Relaxed surfaces of GeSc3Al8 (C2/m)

Miller indices refer to the conventional cell with roughly a = 10.0 Å, b = 5.8 Å, c = 7.1 Å, beta = 90.8°. A slab's termination, or an adsorbate's site, needn't be the most stable one. Unless it was free, the lattice is the bulk crystal's, which may come from another functional.

A (001) slab (16 Al, 2 Ge and 6 Sc atoms), relaxed in r2SCAN with the first 8 atoms held:
24
Lattice="5.7721 0 0 -2.8861 4.9991 0 0 0 26.7426" pbc="T T F"
Ge 0 0 12.215
Sc 2.886 0 12.215
Al -1.443 2.5 12.215
Al 1.443 2.5 12.215
Sc 0 1.62 14.528
Al 2.886 1.653 14.571
Al -1.427 4.127 14.608
Al 1.427 4.127 14.608
Al 2.886 1.69 7.36
Al -1.427 4.209 7.371
Al 1.427 4.209 7.371
Sc 0 1.698 7.522
Al 1.486 0.863 9.781
Al 4.286 0.863 9.781
Al 0 3.38 9.817
Sc 2.886 3.389 9.939
Al 1.418 0.832 16.947
Al 4.354 0.832 16.947
Sc 2.886 3.316 16.929
Al 0 3.281 16.953
Sc 0 4.969 19.254
Al -1.412 2.451 19.414
Al 1.412 2.451 19.414
Ge 2.886 4.982 19.423

A (001) slab (16 Al, 2 Ge and 6 Sc atoms), relaxed in r2SCAN:
24
Lattice="5.7721 0 0 -2.8861 4.9991 0 0 0 26.7633" pbc="T T F"
Al 1.433 0.918 7.269
Al 4.339 0.918 7.269
Al 0 3.358 7.344
Sc 2.886 3.415 7.596
Ge 0 0.037 9.801
Al -1.419 2.473 9.797
Al 1.419 2.473 9.797
Sc 0 4.991 9.846
Sc 0 1.62 12.156
Al 2.886 1.646 12.197
Al -1.428 4.128 12.226
Al 1.428 4.128 12.226
Al 1.458 0.813 14.538
Al 4.314 0.813 14.538
Al 0 3.295 14.566
Sc 2.886 3.321 14.607
Sc 0 4.949 16.918
Al 1.467 2.468 16.966
Al 4.305 2.468 16.966
Ge 2.886 4.905 16.962
Sc 0 1.526 19.168
Al 2.886 1.583 19.419
Al -1.453 4.024 19.494
Al 1.453 4.024 19.494

A (100) slab (48 Al, 6 Ge and 18 Sc atoms), relaxed in r2SCAN:
72
Lattice="5.7721 0 0 0 14.1559 0 0 0 29.8968" pbc="T T F"
Ge 0 0.199 7.514
Sc 2.886 14.154 7.52
Al 1.419 2.426 8.18
Al 4.354 2.426 8.18
Al 1.391 9.454 8.338
Al 4.381 9.454 8.338
Al 2.886 4.802 8.997
Al 2.886 11.722 9.003
Sc 0 11.868 9.043
Sc 0 4.718 9.128
Al 1.43 7.09 9.756
Al 4.342 7.09 9.756
Al 1.412 0.031 9.923
Al 4.36 0.031 9.923
Al 0 2.36 10.748
Sc 2.886 2.322 10.83
Al 0 9.45 10.779
Sc 2.886 9.369 10.841
Al 1.439 4.719 11.569
Al 4.333 4.719 11.569
Al 1.436 11.789 11.553
Al 4.336 11.789 11.553
Sc 0 0.03 12.444
Sc 0 7.1 12.446
Ge 2.886 7.068 12.369
Ge 2.886 0.059 12.488
Al 1.428 2.436 13.3
Al 4.345 2.436 13.3
Al 1.428 9.502 13.306
Al 4.344 9.502 13.306
Al 0 4.773 14.126
Sc 2.886 4.82 14.077
Al 0 11.838 14.107
Sc 2.886 11.891 14.076
Al 1.449 7.136 14.939
Al 4.323 7.136 14.939
Al 1.437 0.064 14.958
Al 4.335 0.064 14.958
Sc 0 2.381 15.82
Al 2.886 2.428 15.771
Sc 0 9.466 15.821
Al 2.886 9.519 15.789
Al 1.458 4.764 16.596
Al 4.314 4.764 16.596
Al 1.458 11.855 16.591
Al 4.314 11.855 16.591
Ge 0 7.141 17.409
Ge 0 0.132 17.528
Sc 2.886 0.1 17.451
Sc 2.886 7.17 17.453
Al 1.447 2.482 18.328
Al 4.325 2.482 18.328
Al 1.45 9.568 18.344
Al 4.322 9.568 18.344
Al 2.886 4.841 19.149
Sc 0 4.878 19.067
Al 2.886 11.907 19.118
Sc 0 11.988 19.056
Al 1.474 7.169 19.974
Al 4.298 7.169 19.974
Al 1.456 0.111 20.141
Al 4.316 0.111 20.141
Sc 2.886 2.483 20.769
Al 0 2.399 20.899
Sc 2.886 9.489 20.854
Al 0 9.634 20.894
Al 1.495 11.903 21.559
Al 4.277 11.903 21.559
Al 1.467 4.775 21.717
Al 4.305 4.775 21.717
Ge 2.886 7.002 22.383
Sc 0 7.203 22.377
